Relaxed surfaces of Bi2Ge3Se6 (R3m)

Miller indices refer to the conventional cell with roughly a = 4.0 Å, c = 63.4 Å. A slab's termination, or an adsorbate's site, needn't be the most stable one. Unless it was free, the lattice is the bulk crystal's, which may come from another functional.

A (0001) slab (2 Bi, 3 Ge and 6 Se atoms), relaxed in r2SCAN+D4 with the first 5 atoms held:
11
Lattice="3.9704 0 0 -1.9852 3.4385 0 0 0 32.4482" pbc="T T F"
Bi 0 0 12.447
Se 1.985 1.146 14.483
Bi 0 2.292 16.476
Se 0 0 18.164
Ge 1.985 1.146 20.392
Se 0 0 7.224
Ge 1.985 1.146 8.48
Se 0 2.292 10.788
Se 0 2.292 21.671
Ge 0 0 23.967
Se 1.985 1.146 25.221

A (0 1 -1 17) slab (10 Bi, 15 Ge and 30 Se atoms), relaxed in r2SCAN+D4 with the first 23 atoms held:
55
Lattice="3.9704 0 0 1.9852 28.5587 0 0 0 28.4087" pbc="T T F"
Bi 3.97 16.833 11.863
Se 1.985 18.85 12.176
Se 3.97 3.817 12.258
Ge 1.985 5.519 12.278
Ge 3.97 21.26 12.858
Se 1.985 22.979 12.895
Se 3.97 7.979 13.006
Bi 1.985 9.977 13.303
Ge 3.97 25.431 13.615
Se 1.985 27.134 13.637
Se 3.97 12.248 13.854
Bi 1.985 14.487 14.376
Se 3.97 16.504 14.69
Se 1.985 1.471 14.772
Ge 3.97 3.173 14.792
Ge 1.985 18.914 15.372
Se 3.97 20.633 15.409
Se 1.985 5.633 15.52
Bi 3.97 7.631 15.817
Ge 1.985 23.085 16.128
Se 3.97 24.789 16.151
Se 1.985 9.902 16.368
Bi 3.97 12.141 16.89
Se 3.97 8.37 7.499
Ge 1.985 10.027 7.554
Se 3.97 12.997 7.909
Bi 1.985 15.125 8.355
Se 3.97 17.17 8.908
Bi 1.985 19.638 9.472
Se 3.97 21.489 9.709
Se 1.985 5.972 9.753
Ge 3.97 7.632 9.938
Se 1.985 10.265 10.149
Ge 1.985 23.779 10.407
Bi 3.97 12.303 10.509
Se 3.97 25.341 10.456
Se 1.985 14.578 11.134
Se 1.985 0.699 11.191
Ge 1.985 27.744 11.245
Ge 1.985 0.683 17.149
Se 1.985 27.74 17.087
Se 1.985 14.175 17.479
Ge 3.97 16.603 17.871
Se 3.97 2.993 18.076
Se 1.985 18.345 18.07
Bi 1.985 4.844 18.229
Ge 3.97 20.989 18.445
Se 1.985 22.634 18.656
Se 3.97 7.358 18.76
Bi 1.985 9.41 19.236
Se 3.97 11.511 19.594
Ge 1.985 14.126 20.072
Se 3.97 15.819 20.276
Ge 1.985 18.592 20.725
Se 3.97 20.212 20.889

A (1 2 -3 14) slab (18 Bi, 27 Ge and 54 Se atoms), relaxed in r2SCAN+D4 with the first 37 atoms held:
99
Lattice="10.5047 0 0 0 21.7423 0 0 0 25.5942" pbc="T T F"
Se 3.752 0.284 10.817
Ge 6.003 20.675 10.876
Ge 1.501 2.598 11.038
Se 9.754 3.93 10.974
Ge 5.252 8.155 11.299
Se 7.503 6.827 11.365
Se 3.001 10.48 11.524
Bi 0.75 12.199 11.572
Se 9.004 14.275 11.724
Bi 6.753 16.31 11.864
Se 4.502 18.052 11.919
Ge 2.251 20.313 12.124
Se 0 21.664 12.066
Se 6.003 3.567 12.222
Ge 8.254 2.235 12.286
Ge 1.501 7.793 12.547
Se 3.752 6.464 12.613
Se 9.754 10.118 12.772
Bi 7.503 11.836 12.82
Se 5.252 13.912 12.972
Bi 3.001 15.948 13.112
Se 0.75 17.69 13.167
Se 6.753 21.302 13.314
Ge 9.004 19.95 13.372
Ge 4.502 1.873 13.534
Se 2.251 3.205 13.47
Ge 8.254 7.43 13.795
Se 0 6.102 13.861
Se 6.003 9.755 14.02
Bi 3.752 11.474 14.068
Se 1.501 13.55 14.22
Bi 9.754 15.585 14.36
Se 7.503 17.327 14.415
Ge 5.252 19.588 14.62
Se 3.001 20.939 14.562
Se 9.004 2.842 14.718
Ge 0.75 1.51 14.782
Se 10.31 4.307 7.324
Ge 1.901 3.06 7.576
Se 3.92 11.878 7.606
Bi 1.728 13.491 7.725
Se 8.234 8.071 7.916
Ge 6.255 9.378 7.94
Se 9.865 15.62 7.863
Bi 7.491 17.652 8.108
Se 5.321 19.334 8.099
Se 0.698 0.862 8.385
Se 6.716 4.493 8.604
Ge 2.733 21.227 8.554
Ge 8.755 3.311 8.834
Se 0.073 11.653 8.787
Bi 8.384 13.453 8.789
Se 4.49 7.664 8.986
Se 6.145 15.487 9.083
Ge 2.357 9.014 9.158
Se 1.494 19.024 9.237
Bi 3.754 17.505 9.254
Se 7.467 0.653 9.686
Se 2.965 4.166 9.708
Ge 9.595 21.092 9.74
Ge 5.294 2.9 9.874
Se 6.883 10.931 10.079
Bi 4.572 12.479 10.111
Se 0.851 7.243 10.182
Ge 8.988 8.555 10.207
Se 2.317 14.639 10.288
Bi 0.078 16.615 10.426
Se 8.31 18.406 10.613
Ge 4.51 7.038 15.032
Se 6.83 5.777 15.051
Se 2.246 9.366 15.32
Bi 10.45 11.035 15.544
Ge 7.415 1.105 15.646
Se 8.23 13.217 15.648
Se 5.284 2.458 15.813
Bi 5.937 15.272 15.829
Ge 1.493 19.109 15.797
Se 9.677 20.422 15.766
Se 3.627 16.855 15.877
Ge 0.983 6.653 16.139
Se 3.082 5.408 16.175
Bi 6.803 10.317 16.685
Se 9.101 8.86 16.833
Ge 8.115 18.606 16.778
Ge 3.53 0.693 16.885
Se 4.383 12.315 16.868
Se 1.586 2.075 16.998
Se 5.99 19.989 16.968
Bi 2.119 14.269 17.099
Se 10.468 16.151 17.171
Ge 7.964 6.504 17.303
Se 9.986 5.212 17.395
Bi 3.086 10.11 17.842
Se 5.283 8.528 17.924
Ge 4.213 18.298 18.029
Se 0.65 12.168 18.09
Se 2.219 19.631 18.083
Bi 8.82 14.284 18.186
Se 6.632 15.935 18.314

A (1 1 -2 18) slab (14 Bi, 21 Ge and 42 Se atoms), relaxed in r2SCAN+D4 with the first 28 atoms held:
77
Lattice="6.877 0 0 2.2923 24.038 0 0 0 26.2579" pbc="T T F"
Se 3.438 11.093 11.27
Se 2.292 15.163 11.306
Se 8.023 19.36 11.415
Se 3.438 3.536 11.53
Se 6.877 23.542 11.515
Se 2.292 7.598 11.562
Ge 8.023 12.186 11.893
Bi 6.877 16.608 12.131
Bi 5.731 21.092 12.403
Ge 2.292 1.439 12.619
Ge 1.146 5.519 12.661
Se 6.877 10.11 12.994
Se 5.731 14.179 13.03
Se 4.585 18.377 13.139
Se 3.438 22.558 13.239
Se 6.877 2.553 13.254
Se 5.731 6.615 13.286
Ge 4.585 11.202 13.617
Bi 3.438 15.625 13.855
Bi 2.292 20.109 14.127
Ge 5.731 0.456 14.343
Ge 4.585 4.536 14.385
Se 3.438 9.126 14.719
Se 2.292 13.196 14.755
Se 8.023 17.393 14.864
Se 3.438 1.569 14.978
Se 2.292 5.631 15.01
Se 6.877 21.575 14.964
Bi 0.127 0.582 7.392
Ge 5.69 4.256 7.652
Ge 4.401 7.908 7.723
Se 2.469 17.466 7.714
Se 8.298 22.147 7.75
Se 4.68 1.831 7.855
Se 3.52 5.366 8.1
Se 3.525 13.094 8.129
Se 2.334 9.087 8.164
Bi 7.085 18.68 8.448
Ge 1.463 14.104 8.775
Bi 5.865 23.226 8.989
Ge 2.29 3.416 9.264
Ge 1.137 7.306 9.307
Se 5.87 16.453 9.422
Se 4.72 20.655 9.647
Se 6.959 12.04 9.657
Se 1.166 0.603 9.935
Se 5.707 8.4 9.913
Se 6.853 4.429 9.959
Bi 3.461 17.677 10.188
Ge 4.65 13.149 10.298
Bi 2.367 22.03 10.6
Ge 5.729 2.331 10.947
Ge 4.574 6.419 11.015
Ge 1.155 10.283 15.264
Bi 6.792 14.656 15.698
Ge 1.043 3.588 15.979
Ge 4.491 23.453 15.995
Bi 5.639 18.905 16.064
Se 6.938 8.215 16.262
Se 5.703 12.099 16.35
Se 6.794 0.54 16.594
Se 5.66 4.677 16.613
Se 4.496 16.189 16.584
Se 3.287 20.22 16.87
Ge 4.616 9.252 16.978
Bi 3.299 13.455 17.289
Ge 7.647 22.45 17.44
Ge 4.195 2.576 17.491
Bi 2.03 17.977 17.736
Se 3.449 7.36 17.985
Se 2.146 3.622 18.15
Se 5.609 23.525 18.16
Se 2.317 10.962 18.36
Ge 1.362 8.462 18.469
Se 7.738 14.579 18.54
Se 6.69 19.227 18.53
Bi 6.796 12.078 18.866

A (0 1 -1 11) slab (16 Bi, 24 Ge and 48 Se atoms), relaxed in r2SCAN+D4 with the first 22 atoms held:
88
Lattice="7.9408 0 0 1.9852 24.3906 0 0 0 26.2339" pbc="T T F"
Se 1.985 15.29 13.117
Se 5.956 15.29 13.117
Se 1.985 11.071 13.247
Se 5.956 11.071 13.247
Ge 1.985 20.027 13.299
Ge 5.956 20.027 13.299
Bi 3.97 0.21 13.383
Bi 7.941 0.21 13.383
Se 1.985 6.882 13.395
Se 5.956 6.882 13.395
Ge 3.97 13.618 13.446
Ge 7.941 13.618 13.446
Se 1.985 2.545 13.455
Se 5.956 2.545 13.455
Bi 3.97 4.845 13.504
Bi 7.941 4.845 13.504
Se 3.97 22.584 13.504
Se 7.941 22.584 13.504
Ge 3.97 9.382 13.566
Ge 7.941 9.382 13.566
Se 3.97 18.358 13.63
Se 7.941 18.358 13.63
Bi 3.974 3.883 7.223
Bi 7.938 3.881 7.224
Se 5.956 14.695 7.348
Se 1.987 1.865 7.369
Se 5.954 1.878 7.364
Se 1.984 6.183 7.403
Se 5.957 6.153 7.398
Se 1.986 10.644 7.376
Se 1.985 14.553 7.429
Bi 3.963 8.742 7.47
Bi 7.948 8.742 7.47
Se 5.955 10.655 7.506
Se 5.956 18.53 7.478
Ge 3.888 13.01 7.686
Ge 8.023 13.01 7.686
Ge 4.301 16.793 7.738
Ge 7.611 16.793 7.738
Ge 5.955 23.24 7.671
Ge 1.985 23.274 7.691
Se 3.952 21.609 7.967
Se 7.959 21.609 7.969
Se 3.971 4.037 10.108
Se 7.94 4.032 10.109
Bi 1.984 6.315 10.138
Bi 5.957 6.32 10.136
Bi 1.989 1.698 10.181
Bi 5.953 1.698 10.193
Se 3.965 8.406 10.186
Se 7.947 8.407 10.186
Se 5.955 24.044 10.154
Se 1.986 24.053 10.178
Ge 5.956 11.044 10.298
Se 3.959 12.705 10.256
Se 7.952 12.704 10.256
Se 4.021 16.78 10.282
Se 7.89 16.78 10.282
Ge 1.985 11.023 10.544
Ge 1.985 15.177 10.521
Ge 3.968 21.494 10.5
Ge 7.943 21.494 10.501
Ge 5.956 15.119 10.597
Se 1.985 19.848 10.722
Se 5.955 19.852 10.749
Ge 5.956 11.845 15.921
Ge 1.985 7.369 15.982
Ge 5.956 7.355 15.97
Se 3.981 9.06 16.02
Se 7.93 9.06 16.02
Se 4.109 13.669 15.958
Se 7.803 13.669 15.958
Ge 3.968 18.083 16.133
Ge 7.944 18.083 16.133
Se 3.972 0.513 16.162
Se 7.939 0.515 16.163
Se 7.944 4.749 16.247
Se 3.967 4.75 16.246
Bi 1.985 2.65 16.339
Bi 5.956 2.65 16.339
Bi 3.97 22.313 16.311
Bi 7.941 22.313 16.311
Ge 1.985 12.354 16.374
Se 1.985 16.617 16.42
Se 5.955 16.598 16.446
Se 1.985 20.473 16.541
Se 5.955 20.482 16.55
Se 1.985 11.334 18.313

A (0 1 -1 17) slab (10 Bi, 15 Ge and 30 Se atoms), relaxed in r2SCAN+D4 with the first 20 atoms held:
55
Lattice="3.9704 0 0 1.9852 28.5587 0 0 0 26.9479" pbc="T T F"
Se 1.985 14.594 11.34
Bi 3.97 16.833 11.863
Se 1.985 18.85 12.176
Se 3.97 3.817 12.258
Ge 1.985 5.519 12.278
Ge 3.97 21.26 12.858
Se 1.985 22.979 12.895
Se 3.97 7.979 13.006
Bi 1.985 9.977 13.303
Ge 3.97 25.431 13.615
Se 1.985 27.134 13.637
Se 3.97 12.248 13.854
Bi 1.985 14.487 14.376
Se 3.97 16.504 14.69
Se 1.985 1.471 14.772
Ge 3.97 3.173 14.792
Ge 1.985 18.914 15.372
Se 3.97 20.633 15.409
Se 1.985 5.633 15.52
Bi 3.97 7.631 15.817
Se 3.97 8.421 7.542
Ge 1.985 10.066 7.612
Se 3.97 13.008 7.918
Ge 3.97 25.751 7.964
Se 1.985 27.341 7.998
Bi 1.985 15.099 8.312
Se 3.97 2.827 8.758
Ge 1.985 1.321 8.861
Se 3.97 17.156 8.984
Bi 1.985 19.566 9.478
Se 1.985 5.937 9.738
Se 3.97 21.438 9.748
Ge 3.97 7.593 9.953
Se 1.985 10.324 10.225
Ge 1.985 23.657 10.404
Bi 3.97 12.372 10.555
Se 3.97 25.312 10.574
Ge 1.985 27.638 11.126
Se 1.985 0.735 11.301
Ge 1.985 23.338 15.939
Se 3.97 24.971 16.168
Se 1.985 9.892 16.481
Bi 3.97 12.135 17.033
Ge 1.985 0.726 17.173
Se 1.985 27.782 17.161
Se 1.985 14.158 17.292
Ge 3.97 16.493 17.405
Se 1.985 18.174 17.757
Se 3.97 3.011 18.078
Ge 3.97 20.889 18.11
Bi 1.985 4.866 18.233
Se 1.985 22.499 18.353
Se 3.97 7.329 18.745
Bi 1.985 9.401 19.285
Se 3.97 11.462 19.686

A (01-15) slab (8 Bi, 12 Ge and 24 Se atoms), relaxed in r2SCAN+D4 with the first 16 atoms held:
44
Lattice="3.9704 0 0 1.9852 21.6515 0 0 0 27.5585" pbc="T T F"
Bi 1.985 18.017 11.555
Se 3.97 5.402 11.658
Se 3.97 15.791 12.133
Ge 1.985 3.883 12.43
Bi 1.985 13.524 12.699
Se 3.97 1.378 12.931
Se 3.97 11.616 13.364
Ge 3.97 21.49 13.697
Ge 1.985 9.1 13.862
Se 1.985 19.038 14.212
Se 3.97 7.584 14.634
Bi 3.97 17.107 14.871
Se 1.985 4.492 14.974
Se 1.985 14.881 15.448
Ge 3.97 2.973 15.746
Bi 3.97 12.614 16.015
Se 1.985 21.261 7.62
Ge 1.985 11.293 7.745
Bi 3.97 19.49 8.164
Se 3.97 9.743 8.33
Se 1.985 6.202 8.525
Se 1.985 16.982 8.788
Ge 3.97 4.859 9.233
Bi 3.97 14.902 9.154
Se 1.985 2.339 9.582
Se 1.985 12.821 9.826
Ge 3.97 0.896 10.199
Ge 3.97 10.096 10.851
Se 3.97 20.018 10.953
Se 1.985 8.501 11.384
Se 1.985 0.46 16.526
Se 1.985 10.695 16.738
Ge 1.985 20.437 17.02
Ge 3.97 8.1 17.141
Se 3.97 17.89 17.749
Se 1.985 6.737 17.772
Se 3.97 3.459 18.246
Bi 1.985 15.732 18.383
Ge 1.985 1.888 18.778
Se 3.97 13.742 18.808
Bi 1.985 11.188 19.519
Se 1.985 20.717 19.558
Ge 3.97 19.097 19.987
Se 3.97 9.472 20.111

A (1 2 -3 11) slab (18 Bi, 27 Ge and 54 Se atoms), relaxed in r2SCAN+D4 with the first 33 atoms held:
99
Lattice="10.5047 0 0 -3.7517 21.4162 0 0 0 24.8173" pbc="T T F"
Se 6.753 5.541 11.031
Se 0.75 1.892 11.087
Ge 2.251 9.778 11.11
Bi -2.251 13.831 11.146
Ge 3.001 0.546 11.224
Ge 9.004 4.215 11.173
Se 0 12.112 11.198
Se 6.003 15.912 11.176
Bi 3.752 17.952 11.198
Se 1.501 19.694 11.151
Se 4.502 8.456 11.252
Se 3.001 5.251 12.298
Se 7.503 1.603 12.354
Ge 5.252 3.925 12.44
Ge -1.501 9.489 12.377
Bi 4.502 13.541 12.413
Se 2.251 15.623 12.443
Se -2.251 19.405 12.418
Ge 9.754 0.257 12.491
Se 0.75 8.166 12.519
Se 6.753 11.823 12.465
Bi 0 17.663 12.465
Se 3.752 1.314 13.621
Se -0.75 4.962 13.565
Ge 5.252 9.2 13.644
Ge 1.501 3.636 13.707
Se 3.001 11.534 13.732
Bi 0.75 13.252 13.68
Se -1.501 15.334 13.711
Bi 6.753 17.374 13.732
Se 4.502 19.116 13.685
Se 7.503 7.877 13.786
Ge 2.251 21.384 13.758
Se 0.928 13.311 7.203
Bi -1.275 14.927 7.235
Se 6.861 17.035 7.236
Se 2.303 20.729 7.212
Se 7.382 6.079 7.276
Se 1.422 2.619 7.385
Bi 4.491 19.093 7.372
Ge 3.407 1.276 7.611
Ge 9.474 4.688 7.724
Se 5.275 9.591 7.728
Ge 3.261 10.84 7.673
Bi 5.398 14.96 8.314
Se 3.653 5.843 8.412
Se 7.586 13.137 8.393
Se -1.543 20.447 8.371
Se 8.295 2.54 8.506
Se 3.153 16.976 8.464
Bi 0.76 18.986 8.513
Ge -0.074 1.163 8.694
Se 1.502 9.193 8.818
Ge 5.846 5.701 8.893
Ge -0.632 10.558 8.913
Se 3.879 12.48 9.735
Bi 1.575 14.035 9.67
Se -0.69 16.197 9.714
Bi -2.918 18.24 9.744
Se -0.039 5.724 9.808
Ge 6.769 0.928 9.915
Se 4.424 2.15 9.871
Se 5.283 19.978 9.855
Ge 2.244 4.315 10.013
Se 8.362 8.852 10.045
Ge 5.984 10.143 10.02
Se 5.934 4.632 14.751
Se -0.033 1.006 14.895
Ge 8.287 3.332 14.864
Ge 1.502 8.869 14.905
Se 3.822 7.625 14.998
Ge -1.6 21.048 14.971
Se -0.755 11.234 15.077
Se 0.593 18.658 15.14
Bi 7.448 12.9 15.187
Se 5.234 15.087 15.16
Bi 2.844 16.96 15.193
Ge 4.383 2.9 15.858
Se 2.285 4.291 15.996
Ge 8.473 8.575 16.034
Ge 4.876 20.168 16.14
Se 6.66 0.354 16.172
Se 0.071 7.327 16.151
Bi 3.788 12.248 16.362
Se 1.395 14.317 16.414
Bi -0.84 16.236 16.533
Se -3.004 18.138 16.485
Se 6.087 10.811 16.589
Ge 0.526 2.613 17.038
Se 9.09 4.014 17.067
Se 2.915 0.178 17.233
Ge 4.952 8.473 17.206
Ge 1.129 20.21 17.234
Se 6.97 7.193 17.365
Se 3.728 18.153 17.507
Bi 0.072 12.088 17.551
Bi 5.899 16.312 17.598
Se 2.261 10.531 17.703
Se -2.388 14.225 17.663

A (0 1 -1 11) slab (16 Bi, 24 Ge and 48 Se atoms), relaxed in r2SCAN+D4 with the first 22 atoms held:
88
Lattice="7.9408 0 0 1.9852 24.3906 0 0 0 26.2339" pbc="T T F"
Se 1.985 3.341 12.604
Se 5.956 3.341 12.604
Se 3.97 23.513 12.734
Se 7.941 23.513 12.734
Ge 1.985 8.078 12.786
Ge 5.956 8.078 12.786
Ge 3.97 1.669 12.933
Ge 7.941 1.669 12.933
Bi 1.985 12.652 12.87
Bi 5.956 12.652 12.87
Se 3.97 14.987 12.941
Se 7.941 14.987 12.941
Se 3.97 19.324 12.882
Se 7.941 19.324 12.882
Se 3.97 10.635 12.991
Se 7.941 10.635 12.991
Bi 1.985 17.286 12.991
Bi 5.956 17.286 12.991
Se 3.97 6.409 13.117
Se 7.941 6.409 13.117
Ge 1.985 21.823 13.053
Ge 5.956 21.823 13.053
Se 7.955 10.567 8.077
Se 8.272 4.608 9.469
Se 3.391 1.471 9.607
Se 4.135 5.028 9.741
Se 7.811 0.861 9.871
Bi 3.951 14.77 10.032
Bi 7.932 14.797 10.006
Ge 6.082 3.3 10.07
Ge 7.964 9.683 10.129
Se 1.959 12.772 10.107
Se 5.936 12.766 10.112
Bi 3.969 19.455 10.14
Bi 7.899 19.497 10.12
Ge 3.928 23.931 10.078
Ge 2.328 3.584 10.218
Se 1.939 17.061 10.225
Se 5.91 17.107 10.207
Se 5.881 21.383 10.242
Se 1.888 21.475 10.197
Ge 8.108 23.596 10.169
Se 2.088 8.1 10.31
Se 5.882 8.13 10.308
Ge 3.972 9.87 10.289
Se 3.968 1.841 15.462
Se 7.96 1.866 15.518
Ge 3.974 6.604 15.635
Ge 1.98 0.198 15.701
Ge 5.978 0.22 15.716
Ge 7.939 6.552 15.698
Se 2.051 4.941 15.971
Se 5.892 4.93 15.96
Bi 7.943 11.12 16.029
Se 1.992 22.044 16.033
Ge 7.939 20.357 16.147
Se 5.962 22.064 16.066
Se 1.978 9.074 16.166
Se 5.969 9.074 16.168
Bi 3.975 11.121 16.176
Bi 3.974 15.734 16.167
Bi 7.946 15.75 16.158
Ge 3.986 20.362 16.154
Se 1.983 13.456 16.269
Se 5.965 13.458 16.268
Se 1.991 17.812 16.285
Se 5.959 17.807 16.276
Se 1.965 0.125 18.262
Se 5.982 0.139 18.258
Ge 2.281 4.809 18.495
Ge 5.664 4.806 18.484
Ge 1.995 22.878 18.506
Ge 5.961 22.915 18.528
Se 7.944 20.029 18.649
Se 3.977 20.037 18.652
Se 3.973 3.128 18.773
Ge 1.99 18.337 18.799
Ge 5.962 18.336 18.794
Bi 1.927 8.853 18.908
Bi 6.022 8.855 18.911
Se 3.976 11.347 18.944
Se 7.945 11.274 18.998
Se 3.977 15.578 19.01
Se 7.948 15.613 19.015
Se 3.975 6.846 19.105
Se 7.944 6.97 19.092
Bi 1.977 13.562 19.119
Bi 5.975 13.56 19.122

A (01-18) slab (8 Bi, 12 Ge and 24 Se atoms), relaxed in r2SCAN+D4 with the first 16 atoms held:
44
Lattice="3.9704 0 0 0 22.804 0 0 0 26.8995" pbc="T T F"
Bi 0 12.668 11.227
Se 1.985 10.684 11.608
Ge 0 8.121 11.734
Se 0 3.401 12.165
Se 1.985 6.509 12.278
Ge 1.985 1.786 12.707
Se 0 22.038 12.839
Ge 1.985 20.404 13.373
Se 0 17.903 13.527
Bi 1.985 15.897 13.897
Se 0 13.61 14.145
Bi 1.985 11.285 14.376
Se 0 9.301 14.756
Ge 1.985 6.739 14.883
Se 1.985 2.018 15.313
Se 0 5.126 15.426
Se 0 21.19 7.25
Bi 1.985 19.347 7.456
Se 0 16.762 7.778
Bi 1.985 14.51 8.031
Se 0 12.5 8.357
Ge 1.985 9.726 9.013
Se 1.985 4.634 9.144
Se 0 8.059 9.217
Se 1.985 0.7 9.65
Ge 0 3.216 9.681
Ge 0 21.984 10.019
Se 1.985 19.429 10.292
Bi 0 17.392 10.506
Se 1.985 14.993 10.864
Ge 0 0.385 15.59
Se 1.985 20.556 16.122
Ge 0 18.82 16.398
Se 1.985 16.238 16.796
Se 1.985 11.984 17.215
Bi 0 14.06 17.219
Bi 0 9.421 17.57
Ge 0 5.167 17.944
Se 1.985 7.629 18.026
Se 0 0.451 18.196
Se 1.985 3.721 18.359
Ge 1.985 21.675 18.567
Se 0 18.801 18.983
Ge 1.985 17.159 19.195

A (21-34) slab (18 Bi, 27 Ge and 54 Se atoms), relaxed in r2SCAN+D4 with the first 39 atoms held:
99
Lattice="10.5047 0 0 -1.5007 20.9511 0 0 0 27.1588" pbc="T T F"
Se 5.252 8.969 11.396
Ge 7.503 13.139 11.484
Bi -0.75 17.12 11.588
Bi 3.001 0.221 11.687
Ge 5.252 4.159 11.795
Ge 7.503 7.748 11.932
Se -0.75 11.922 12.02
Se 1.501 15.498 12.158
Se 3.752 19.221 12.283
Se 7.503 1.975 12.411
Se 9.754 5.508 12.552
Se 1.501 9.076 12.691
Ge 3.752 13.247 12.779
Bi 6.003 17.228 12.884
Bi 9.754 0.329 12.982
Ge 1.501 4.267 13.09
Ge 3.752 7.855 13.227
Se 6.003 12.029 13.315
Se 8.254 15.606 13.453
Se 0 19.329 13.579
Se 3.752 2.083 13.706
Se 6.003 5.616 13.847
Se 8.254 9.184 13.986
Ge 0 13.354 14.074
Bi 2.251 17.335 14.179
Bi 6.003 0.436 14.277
Ge 8.254 4.374 14.385
Ge 0 7.963 14.522
Se 2.251 12.137 14.61
Se 4.502 15.713 14.748
Se 6.753 19.436 14.874
Se 0 2.19 15.001
Se 2.251 5.723 15.142
Se 4.502 9.291 15.281
Ge 6.753 13.462 15.37
Bi 9.004 17.443 15.474
Bi 2.251 0.544 15.572
Ge 4.502 4.482 15.68
Ge 6.753 8.07 15.817
Se 1.439 1.467 6.994
Se 5.844 8.208 7.674
Bi 2.075 20.869 7.702
Ge 8.44 13.305 7.976
Se 4.504 18.883 8.224
Se 8.096 1.659 8.322
Se -0.06 12.052 8.325
Ge 7.968 7.035 8.534
Bi 10.374 0.351 8.811
Se -0.082 5.006 8.798
Se 2.138 8.571 8.843
Bi 6.772 16.731 8.782
Ge 4.588 13.228 9.043
Ge 4.329 8.396 9.338
Ge 1.948 3.857 9.352
Se 9.131 15.436 9.375
Se 6.745 11.924 9.457
Se 0.758 19.236 9.454
Se 4.525 1.594 9.651
Se 6.758 5.232 9.927
Bi 2.981 17.318 9.998
Se 8.96 8.729 10.129
Bi 5.308 20.912 10.051
Ge 0.693 13.212 10.348
Ge 8.887 3.949 10.465
Se 5.179 15.392 10.564
Se 7.45 18.721 10.568
Se 3.093 12.006 10.667
Ge 0.737 7.487 10.784
Se 0.806 1.962 10.989
Se 2.973 5.376 11.33
Se 9.05 12.296 15.845
Se 0.7 15.748 16.178
Se 8.969 5.809 16.548
Se 0.758 9.279 16.512
Ge 3.24 13.573 16.51
Se 3.083 19.991 16.574
Se 6.868 2.397 16.7
Ge 2.908 7.981 16.817
Ge 0.785 4.477 16.97
Se 5.34 12.407 17.039
Bi 5.201 17.656 17.095
Bi 9.024 0.33 17.176
Se 7.508 16.099 17.529
Se 5.251 5.798 17.704
Se 7.593 9.364 17.714
Se -0.755 19.469 17.715
Se 2.898 2.312 17.778
Ge -0.394 13.735 17.768
Ge 9.564 8.068 18.118
Ge 7.394 4.542 18.21
Se 1.711 12.706 18.235
Bi 1.646 17.368 18.319
Bi 5.26 0.988 18.41
Se 3.915 16.09 18.882
Se 5.981 19.794 18.92
Se 1.588 5.658 18.951
Ge 3.611 4.365 19.209
Bi 8.452 17.804 19.468
Se 0.098 16.346 20.207

A (1 2 -3 14) slab (18 Bi, 27 Ge and 54 Se atoms), relaxed in r2SCAN+D4 with the first 37 atoms held:
99
Lattice="10.5047 0 0 0 21.7423 0 0 0 25.4313" pbc="T T F"
Se 3.752 5.38 10.649
Ge 6.003 4.048 10.713
Se 1.501 8.277 11.039
Ge 9.754 9.606 10.974
Se 7.503 11.93 11.198
Bi 5.252 13.649 11.246
Se 3.001 15.725 11.398
Bi 0.75 17.761 11.538
Se 9.004 19.502 11.593
Se 4.502 1.372 11.74
Ge 6.753 0.02 11.799
Se 0 5.017 11.897
Ge 2.251 3.685 11.961
Ge 6.003 9.243 12.222
Se 8.254 7.914 12.287
Se 3.752 11.568 12.446
Bi 1.501 13.286 12.494
Se 9.754 15.362 12.646
Bi 7.503 17.398 12.787
Se 5.252 19.14 12.841
Se 0.75 1.009 12.988
Ge 3.001 21.4 13.047
Se 6.753 4.655 13.145
Ge 9.004 3.323 13.209
Se 4.502 7.552 13.535
Ge 2.251 8.88 13.47
Se 0 11.205 13.694
Bi 8.254 12.924 13.742
Se 6.003 15 13.894
Bi 3.752 17.036 14.035
Se 1.501 18.777 14.089
Se 7.503 0.647 14.236
Ge 9.754 21.038 14.295
Se 3.001 4.292 14.393
Ge 5.252 2.96 14.457
Ge 9.004 8.518 14.718
Se 0.75 7.189 14.783
Se 8.427 13.345 7.274
Bi 6.226 14.963 7.409
Se 3.864 17.078 7.526
Se 2.22 9.491 7.602
Ge 0.248 10.812 7.629
Se 9.808 20.771 7.733
Bi 1.493 19.132 7.785
Ge 7.152 0.974 8.23
Se 5.197 2.358 8.152
Se 0.525 5.812 8.337
Ge 2.601 4.461 8.493
Se 4.58 13.112 8.464
Bi 2.401 14.953 8.492
Se 8.983 9.111 8.664
Ge 6.866 10.476 8.844
Se 0.158 16.952 8.753
Bi 8.26 18.953 8.919
Se 5.964 20.427 8.875
Se 1.527 2.177 9.201
Ge 3.674 0.808 9.32
Se 7.452 5.669 9.522
Ge 9.554 4.558 9.684
Se 0.887 12.373 9.75
Bi 9.084 13.928 9.773
Se 5.366 8.683 9.86
Ge 2.993 9.994 9.883
Se 6.816 16.077 9.948
Bi 4.587 18.145 10.102
Se 2.291 19.864 10.317
Ge 0.017 0.48 10.486
Se 8.196 1.717 10.527
Se 6.741 10.823 15.037
Bi 4.44 12.478 15.232
Se 2.228 14.666 15.321
Se 3.716 0.27 15.495
Se 9.665 3.893 15.549
Bi 10.351 16.54 15.463
Se 8.093 18.226 15.513
Ge 5.898 20.636 15.483
Ge 1.52 2.588 15.579
Ge 5.452 8.092 15.807
Se 7.559 6.877 15.851
Bi 0.782 11.767 16.363
Se 3.077 10.308 16.501
Se 8.897 13.824 16.534
Ge 8.113 2.08 16.552
Ge 1.875 19.694 16.6
Se 10.407 21.277 16.729
Se 6.022 3.474 16.768
Bi 6.653 15.724 16.763
Se 4.494 17.628 16.825
Se 3.954 6.641 17.048
Ge 1.924 7.937 16.983
Se 9.764 9.983 17.618
Bi 7.569 11.543 17.55
Ge 4.254 1.749 17.735
Ge 8.626 19.654 17.698
Se 2.307 3.128 17.836
Se 5.112 13.652 17.779
Bi 2.886 15.751 17.836
Se 0.725 17.59 17.849
Se 6.657 21.028 17.78
